Relaxed structures from a DFT study of cyclo[C(CH2CH3)(Si)CHCHCHCH] adsorbed on Si-terminated CoSi2(111)

They can include metastable forms and reference structures, such as a clean host or a free molecule. Learned potentials proposed many of the starting structures, and made any amorphous part.

A slab (C7Co36H9Si73), relaxed in rev-vdW-DF2 with the first 54 atoms held:
125
Lattice="11.3475 0 0 -5.6737 9.8272 0 0 0 30" pbc="T T F"
Si 0 2.184 6
Si 3.783 2.184 6
Si 7.565 2.184 6
Si -1.891 5.46 6
Si 1.891 5.46 6
Si 5.674 5.46 6
Si -3.782 8.735 6
Si 0 8.735 6
Si 3.783 8.735 6
Co 1.891 1.092 6.772
Co 5.674 1.092 6.772
Co 9.456 1.092 6.772
Co 0 4.368 6.772
Co 3.783 4.368 6.772
Co 7.565 4.368 6.772
Co -1.891 7.643 6.772
Co 1.891 7.643 6.772
Co 5.674 7.643 6.772
Si 0 0 7.544
Si 3.783 0 7.544
Si 7.565 0 7.544
Si -1.891 3.276 7.544
Si 1.891 3.276 7.544
Si 5.674 3.276 7.544
Si -3.783 6.552 7.544
Si 0 6.552 7.544
Si 3.783 6.552 7.544
Si 1.891 1.092 9.088
Si 5.674 1.092 9.088
Si 9.456 1.092 9.088
Si 0 4.368 9.088
Si 3.783 4.368 9.088
Si 7.565 4.368 9.088
Si -1.891 7.643 9.088
Si 1.891 7.643 9.088
Si 5.674 7.643 9.088
Co 0 0 9.861
Co 3.783 0 9.861
Co 7.565 0 9.861
Co -1.891 3.276 9.861
Co 1.891 3.276 9.861
Co 5.674 3.276 9.861
Co -3.783 6.552 9.861
Co 0 6.552 9.861
Co 3.783 6.552 9.861
Si 0 2.184 10.633
Si 3.783 2.184 10.633
Si 7.565 2.184 10.633
Si -1.891 5.46 10.633
Si 1.891 5.46 10.633
Si 5.674 5.46 10.633
Si -3.782 8.735 10.633
Si 0 8.735 10.633
Si 3.783 8.735 10.633
Si -1.87 3.259 12.178
Si 1.916 3.264 12.189
Si 5.694 3.263 12.187
Si -3.767 6.544 12.18
Si 0.03 6.547 12.176
Si 3.801 6.527 12.199
Si -5.644 9.824 12.198
Si -1.869 9.819 12.187
Si 1.901 9.823 12.197
Co 3.804 2.174 12.94
Co -1.867 5.451 12.879
Co 3.801 8.724 12.923
Co 0.018 2.188 12.956
Co 7.585 2.187 12.957
Co 1.898 5.443 12.961
Co 5.704 5.442 12.953
Co -3.752 8.719 12.951
Co 0.009 8.722 12.958
Si 1.91 1.085 13.715
Si 5.686 1.088 13.721
Si 9.47 1.082 13.721
Si 0.017 4.358 13.746
Si 3.799 4.356 13.719
Si 7.582 4.361 13.737
Si -1.877 7.641 13.738
Si 1.906 7.637 13.724
Si 5.688 7.635 13.715
Si -1.872 5.462 15.052
Si 3.789 8.727 15.224
Si 0.013 2.202 15.267
Si 3.796 2.179 15.262
Si 7.571 2.204 15.268
Si 1.88 5.438 15.274
Si 5.705 5.44 15.265
Si -3.753 8.722 15.263
Si -0.014 8.727 15.268
Co 1.896 1.086 16.02
Co 5.686 1.09 16.031
Co 9.464 1.05 16.031
Co 3.793 4.368 16.026
Co 1.924 7.653 16.036
Co 5.653 7.656 16.024
Co -0.096 4.42 16.147
Co 7.686 4.431 16.119
Co -1.892 7.528 16.128
Si 9.453 3.119 16.742
Si 1.891 3.274 16.705
Si 5.697 3.287 16.707
Si 3.788 6.548 16.694
Si 0.118 6.631 16.741
Si -5.665 9.824 16.69
Si -1.888 9.815 16.709
Si 1.893 9.825 16.695
Si 7.435 6.617 16.759
Si -1.889 5.448 17.553
H 0.64 4.821 19.263
C -2.108 5.529 19.525
H -3.382 7.42 19.521
C -3.359 6.334 19.609
H -0.577 7.047 19.707
C 8.782 4.152 19.849
H 9.439 3.285 19.896
C 6.934 5.502 19.887
C 7.424 4.153 20.025
H 5.889 5.802 19.964
H 6.804 3.277 20.213
C -0.858 6.105 20.212
C 0.34 5.16 20.267
H 1.204 5.666 20.719
H 0.118 4.268 20.87
H -1.153 6.387 21.238

A slab (C7Co36H9Si73), relaxed in rev-vdW-DF2 with the first 54 atoms held:
125
Lattice="11.3475 0 0 -5.6737 9.8272 0 0 0 30" pbc="T T F"
Si 0 2.184 6
Si 3.783 2.184 6
Si 7.565 2.184 6
Si -1.891 5.46 6
Si 1.891 5.46 6
Si 5.674 5.46 6
Si -3.782 8.735 6
Si 0 8.735 6
Si 3.783 8.735 6
Co 1.891 1.092 6.772
Co 5.674 1.092 6.772
Co 9.456 1.092 6.772
Co 0 4.368 6.772
Co 3.783 4.368 6.772
Co 7.565 4.368 6.772
Co -1.891 7.643 6.772
Co 1.891 7.643 6.772
Co 5.674 7.643 6.772
Si 0 0 7.544
Si 3.783 0 7.544
Si 7.565 0 7.544
Si -1.891 3.276 7.544
Si 1.891 3.276 7.544
Si 5.674 3.276 7.544
Si -3.783 6.552 7.544
Si 0 6.552 7.544
Si 3.783 6.552 7.544
Si 1.891 1.092 9.088
Si 5.674 1.092 9.088
Si 9.456 1.092 9.088
Si 0 4.368 9.088
Si 3.783 4.368 9.088
Si 7.565 4.368 9.088
Si -1.891 7.643 9.088
Si 1.891 7.643 9.088
Si 5.674 7.643 9.088
Co 0 0 9.861
Co 3.783 0 9.861
Co 7.565 0 9.861
Co -1.891 3.276 9.861
Co 1.891 3.276 9.861
Co 5.674 3.276 9.861
Co -3.783 6.552 9.861
Co 0 6.552 9.861
Co 3.783 6.552 9.861
Si 0 2.184 10.633
Si 3.783 2.184 10.633
Si 7.565 2.184 10.633
Si -1.891 5.46 10.633
Si 1.891 5.46 10.633
Si 5.674 5.46 10.633
Si -3.782 8.735 10.633
Si 0 8.735 10.633
Si 3.783 8.735 10.633
Si -1.861 3.273 12.199
Si 1.913 3.268 12.187
Si 5.683 3.272 12.197
Si -3.762 6.535 12.178
Si 0.024 6.54 12.189
Si 3.801 6.539 12.187
Si -5.658 9.821 12.179
Si -1.861 9.823 12.176
Si 1.909 9.803 12.198
Co 7.584 2.174 12.922
Co 1.912 5.45 12.94
Co -3.758 8.728 12.879
Co 0.03 2.169 12.952
Co 3.791 2.17 12.958
Co -1.873 5.465 12.956
Co 5.693 5.463 12.956
Co 0.006 8.719 12.96
Co 3.813 8.719 12.952
Si 1.905 1.09 13.741
Si 5.689 1.086 13.723
Si 9.471 1.084 13.715
Si 0.018 4.362 13.717
Si 3.794 4.364 13.721
Si 7.579 4.359 13.72
Si -1.874 7.634 13.748
Si 1.907 7.633 13.719
Si 5.689 7.637 13.736
Si -3.764 8.738 15.051
Si 7.571 2.178 15.223
Si 0.031 2.172 15.264
Si 3.767 2.176 15.269
Si -1.878 5.479 15.268
Si 1.903 5.456 15.262
Si 5.678 5.48 15.267
Si -0.011 8.714 15.273
Si 3.812 8.717 15.264
Co 5.707 1.103 16.033
Co 9.435 1.106 16.025
Co 7.573 4.329 16.03
Co 0.005 4.364 16.023
Co 3.794 4.366 16.03
Co 1.901 7.644 16.026
Co 1.892 0.976 16.133
Co 5.792 7.707 16.116
Co -1.988 7.697 16.152
Si 3.906 0.076 16.744
Si -1.884 3.275 16.69
Si 1.894 3.264 16.711
Si 5.676 3.275 16.694
Si 7.56 6.396 16.741
Si -0.003 6.554 16.712
Si 3.805 6.563 16.707
Si 1.896 9.825 16.693
Si 11.216 0.067 16.755
Si -3.786 8.727 17.545
C -3.943 8.758 19.518
H 0.374 0.762 19.61
H 3.19 0.513 19.719
C -5.22 9.504 19.681
H -3.617 6.522 19.826
C 7.023 7.352 19.813
H -1.804 8.711 19.824
C 5.674 7.285 20.035
C 5.12 8.615 19.956
H 4.064 8.864 20.069
C -2.663 9.332 20.133
H 5.1 6.377 20.216
C -2.736 9.405 21.66
H 2.106 0.219 21.986
H -2.889 8.408 22.096
H -1.804 9.819 22.072

A slab (C7Co36H9Si73), relaxed in rev-vdW-DF2 with the first 54 atoms held:
125
Lattice="11.3475 0 0 -5.6737 9.8272 0 0 0 30" pbc="T T F"
Si 0 2.184 6
Si 3.783 2.184 6
Si 7.565 2.184 6
Si -1.891 5.46 6
Si 1.891 5.46 6
Si 5.674 5.46 6
Si -3.782 8.735 6
Si 0 8.735 6
Si 3.783 8.735 6
Co 1.891 1.092 6.772
Co 5.674 1.092 6.772
Co 9.456 1.092 6.772
Co 0 4.368 6.772
Co 3.783 4.368 6.772
Co 7.565 4.368 6.772
Co -1.891 7.643 6.772
Co 1.891 7.643 6.772
Co 5.674 7.643 6.772
Si 0 0 7.544
Si 3.783 0 7.544
Si 7.565 0 7.544
Si -1.891 3.276 7.544
Si 1.891 3.276 7.544
Si 5.674 3.276 7.544
Si -3.783 6.552 7.544
Si 0 6.552 7.544
Si 3.783 6.552 7.544
Si 1.891 1.092 9.088
Si 5.674 1.092 9.088
Si 9.456 1.092 9.088
Si 0 4.368 9.088
Si 3.783 4.368 9.088
Si 7.565 4.368 9.088
Si -1.891 7.643 9.088
Si 1.891 7.643 9.088
Si 5.674 7.643 9.088
Co 0 0 9.861
Co 3.783 0 9.861
Co 7.565 0 9.861
Co -1.891 3.276 9.861
Co 1.891 3.276 9.861
Co 5.674 3.276 9.861
Co -3.783 6.552 9.861
Co 0 6.552 9.861
Co 3.783 6.552 9.861
Si 0 2.184 10.633
Si 3.783 2.184 10.633
Si 7.565 2.184 10.633
Si -1.891 5.46 10.633
Si 1.891 5.46 10.633
Si 5.674 5.46 10.633
Si -3.782 8.735 10.633
Si 0 8.735 10.633
Si 3.783 8.735 10.633
Si -1.869 3.25 12.198
Si 1.9 3.271 12.176
Si 5.698 3.268 12.179
Si -3.77 6.546 12.198
Si 0.034 6.548 12.198
Si 3.804 6.543 12.187
Si -5.654 9.814 12.187
Si -1.872 9.81 12.178
Si 1.915 9.814 12.188
Co 3.794 2.175 12.879
Co -1.868 5.448 12.922
Co 3.803 8.725 12.939
Co 0.03 2.165 12.959
Co 7.572 2.167 12.954
Co 1.923 5.445 12.956
Co 5.683 5.442 12.955
Co -3.763 8.738 12.958
Co 0.018 8.739 12.954
Si 1.902 1.08 13.747
Si 5.687 1.086 13.736
Si 9.471 1.08 13.719
Si 0.018 4.359 13.721
Si 3.799 4.364 13.741
Si 7.583 4.36 13.717
Si -1.874 7.633 13.719
Si 1.91 7.638 13.718
Si 5.686 7.637 13.719
Si 3.782 2.185 15.051
Si -1.874 5.451 15.223
Si 0.032 2.16 15.271
Si 7.557 2.165 15.265
Si 1.929 5.448 15.267
Si 5.665 5.447 15.267
Si 3.795 8.73 15.262
Si -3.776 8.751 15.268
Si 0.016 8.755 15.265
Co 9.463 1.091 16.027
Co -0.011 4.376 16.033
Co 7.608 4.381 16.025
Co -1.878 7.602 16.029
Co 1.897 7.641 16.027
Co 5.686 7.638 16.025
Co 2.004 1.142 16.149
Co 5.572 1.155 16.117
Co 3.799 4.249 16.135
Si 0.014 0.001 16.714
Si 7.554 0.009 16.705
Si -1.883 3.272 16.692
Si 1.784 3.346 16.746
Si -3.778 6.549 16.691
Si 0.012 6.548 16.693
Si 3.79 6.538 16.711
Si -1.876 9.67 16.738
Si 5.822 3.344 16.754
Si 3.809 2.171 17.546
C 3.951 2.188 19.52
H 5.295 4.028 19.625
C 5.222 2.942 19.693
H 2.476 3.754 19.727
C 4.342 0.783 19.807
H 1.812 2.118 19.813
H -2.033 9.775 19.814
C 5.691 0.725 20.035
C 6.236 2.06 19.966
H 7.289 2.315 20.083
C 2.663 2.744 20.133
H 0.597 9.648 20.213
C 2.726 2.804 21.661
H 3.55 3.449 21.998
H 2.886 1.803 22.089
H 1.788 3.206 22.071

A slab (C7Co36H9Si73), relaxed in rev-vdW-DF2 with the first 54 atoms held:
125
Lattice="11.3475 0 0 -5.6737 9.8272 0 0 0 30" pbc="T T F"
Si 0 2.184 6
Si 3.783 2.184 6
Si 7.565 2.184 6
Si -1.891 5.46 6
Si 1.891 5.46 6
Si 5.674 5.46 6
Si -3.782 8.735 6
Si 0 8.735 6
Si 3.783 8.735 6
Co 1.891 1.092 6.772
Co 5.674 1.092 6.772
Co 9.456 1.092 6.772
Co 0 4.368 6.772
Co 3.783 4.368 6.772
Co 7.565 4.368 6.772
Co -1.891 7.643 6.772
Co 1.891 7.643 6.772
Co 5.674 7.643 6.772
Si 0 0 7.544
Si 3.783 0 7.544
Si 7.565 0 7.544
Si -1.891 3.276 7.544
Si 1.891 3.276 7.544
Si 5.674 3.276 7.544
Si -3.783 6.552 7.544
Si 0 6.552 7.544
Si 3.783 6.552 7.544
Si 1.891 1.092 9.088
Si 5.674 1.092 9.088
Si 9.456 1.092 9.088
Si 0 4.368 9.088
Si 3.783 4.368 9.088
Si 7.565 4.368 9.088
Si -1.891 7.643 9.088
Si 1.891 7.643 9.088
Si 5.674 7.643 9.088
Co 0 0 9.861
Co 3.783 0 9.861
Co 7.565 0 9.861
Co -1.891 3.276 9.861
Co 1.891 3.276 9.861
Co 5.674 3.276 9.861
Co -3.783 6.552 9.861
Co 0 6.552 9.861
Co 3.783 6.552 9.861
Si 0 2.184 10.633
Si 3.783 2.184 10.633
Si 7.565 2.184 10.633
Si -1.891 5.46 10.633
Si 1.891 5.46 10.633
Si 5.674 5.46 10.633
Si -3.782 8.735 10.633
Si 0 8.735 10.633
Si 3.783 8.735 10.633
Si -1.882 3.269 12.197
Si 1.922 3.271 12.199
Si 5.695 3.267 12.187
Si -3.763 6.538 12.187
Si 0.021 6.535 12.179
Si 3.807 6.538 12.188
Si -5.655 9.801 12.198
Si -1.876 9.821 12.178
Si 1.922 9.822 12.176
Co 0.019 2.171 12.923
Co 5.695 5.448 12.94
Co 0.023 8.729 12.879
Co 3.814 2.167 12.954
Co 7.573 2.168 12.961
Co -1.872 5.461 12.955
Co 1.909 5.463 12.954
Co -3.752 8.717 12.953
Co 3.79 8.717 12.958
Si 1.906 1.082 13.718
Si 5.688 1.089 13.745
Si 9.472 1.083 13.723
Si 0.014 4.357 13.718
Si 3.8 4.361 13.717
Si 7.577 4.362 13.722
Si -1.875 7.635 13.735
Si 1.908 7.633 13.744
Si 5.69 7.631 13.719
Si 0.019 8.736 15.051
Si 0.007 2.175 15.223
Si 3.814 2.171 15.266
Si 7.55 2.171 15.272
Si -1.885 5.476 15.266
Si 1.904 5.476 15.266
Si 5.686 5.453 15.262
Si -3.753 8.712 15.264
Si 3.773 8.711 15.27
Co 1.87 1.102 16.029
Co 9.49 1.099 16.033
Co 0.009 4.326 16.027
Co 3.788 4.361 16.023
Co 7.577 4.363 16.03
Co 5.684 7.641 16.027
Co 5.677 0.972 16.145
Co -1.771 7.701 16.113
Co 1.795 7.692 16.142
Si 3.654 0.062 16.742
Si 7.693 0.066 16.745
Si -1.887 3.272 16.694
Si 1.899 3.274 16.691
Si 5.678 3.264 16.713
Si -3.758 6.559 16.707
Si 3.778 6.552 16.711
Si -5.67 9.82 16.694
Si -0.007 6.392 16.751
Si -0.002 8.721 17.547
C -0.096 8.636 19.522
H 0.669 6.493 19.688
C -0.188 7.165 19.732
H 3.897 0.331 19.76
H 6.718 0.625 19.781
H 2.024 8.98 19.761
C -1.483 9.108 19.775
C -1.491 6.828 19.991
C -2.291 8.029 20.018
H -1.873 5.817 20.128
C 1.076 9.407 20.135
H -3.368 8.061 20.179
C 1.057 9.372 21.665
H 1.113 8.338 22.037
H 7.584 0.103 22.075
H 0.133 9.82 22.058

A slab (C7Co36H9Si73), relaxed in rev-vdW-DF2 with the first 54 atoms held:
125
Lattice="11.3475 0 0 -5.6737 9.8272 0 0 0 30" pbc="T T F"
Si 0 2.184 6
Si 3.783 2.184 6
Si 7.565 2.184 6
Si -1.891 5.46 6
Si 1.891 5.46 6
Si 5.674 5.46 6
Si -3.782 8.735 6
Si 0 8.735 6
Si 3.783 8.735 6
Co 1.891 1.092 6.772
Co 5.674 1.092 6.772
Co 9.456 1.092 6.772
Co 0 4.368 6.772
Co 3.783 4.368 6.772
Co 7.565 4.368 6.772
Co -1.891 7.643 6.772
Co 1.891 7.643 6.772
Co 5.674 7.643 6.772
Si 0 0 7.544
Si 3.783 0 7.544
Si 7.565 0 7.544
Si -1.891 3.276 7.544
Si 1.891 3.276 7.544
Si 5.674 3.276 7.544
Si -3.783 6.552 7.544
Si 0 6.552 7.544
Si 3.783 6.552 7.544
Si 1.891 1.092 9.088
Si 5.674 1.092 9.088
Si 9.456 1.092 9.088
Si 0 4.368 9.088
Si 3.783 4.368 9.088
Si 7.565 4.368 9.088
Si -1.891 7.643 9.088
Si 1.891 7.643 9.088
Si 5.674 7.643 9.088
Co 0 0 9.861
Co 3.783 0 9.861
Co 7.565 0 9.861
Co -1.891 3.276 9.861
Co 1.891 3.276 9.861
Co 5.674 3.276 9.861
Co -3.783 6.552 9.861
Co 0 6.552 9.861
Co 3.783 6.552 9.861
Si 0 2.184 10.633
Si 3.783 2.184 10.633
Si 7.565 2.184 10.633
Si -1.891 5.46 10.633
Si 1.891 5.46 10.633
Si 5.674 5.46 10.633
Si -3.782 8.735 10.633
Si 0 8.735 10.633
Si 3.783 8.735 10.633
Si -1.876 3.268 12.18
Si 1.921 3.271 12.176
Si 5.692 3.251 12.199
Si -3.753 6.547 12.198
Si 0.022 6.543 12.187
Si 3.792 6.547 12.197
Si -5.653 9.81 12.178
Si -1.867 9.815 12.189
Si 1.911 9.814 12.187
Co 0.024 2.175 12.879
Co 5.692 5.448 12.923
Co 0.021 8.725 12.94
Co 3.789 2.167 12.961
Co 7.595 2.166 12.953
Co -1.861 5.443 12.951
Co 1.9 5.445 12.958
Co -3.765 8.739 12.956
Co 3.802 8.738 12.956
Si 1.908 1.082 13.746
Si 5.69 1.08 13.719
Si 9.472 1.085 13.736
Si 0.014 4.365 13.739
Si 3.797 4.361 13.725
Si 7.579 4.358 13.715
Si -1.873 7.636 13.715
Si 1.903 7.639 13.721
Si 5.687 7.633 13.72
Si 0.019 2.186 15.052
Si 5.679 5.45 15.224
Si 3.771 2.162 15.274
Si 7.595 2.164 15.265
Si -1.862 5.446 15.263
Si 1.876 5.45 15.268
Si 0.013 8.73 15.262
Si -3.77 8.752 15.267
Si 3.788 8.754 15.267
Co 5.684 1.092 16.026
Co 3.814 4.377 16.036
Co 7.544 4.379 16.024
Co -1.887 7.637 16.02
Co 1.903 7.641 16.031
Co 5.681 7.601 16.031
Co 1.795 1.143 16.147
Co 9.576 1.154 16.117
Co -0.001 4.252 16.129
Si 7.588 0.011 16.706
Si 5.679 3.272 16.695
Si 2.009 3.354 16.743
Si -3.774 6.548 16.69
Si 0.002 6.538 16.709
Si 3.784 6.548 16.695
Si 5.67 9.669 16.741
Si -1.892 9.825 16.705
Si 9.326 3.34 16.759
Si 0.001 2.17 17.555
H 2.533 1.53 19.265
C -0.219 2.241 19.526
H -1.485 4.138 19.526
C -1.466 3.051 19.612
H 1.316 3.753 19.72
C 10.665 0.865 19.844
C 8.822 2.222 19.886
H 5.646 9.822 19.889
C 9.307 0.871 20.019
H 7.778 2.526 19.963
C 1.032 2.809 20.219
H 3.011 9.824 20.204
C 2.228 1.861 20.27
H 3.091 2.361 20.731
H 2.002 0.964 20.865
H 0.736 3.085 21.246
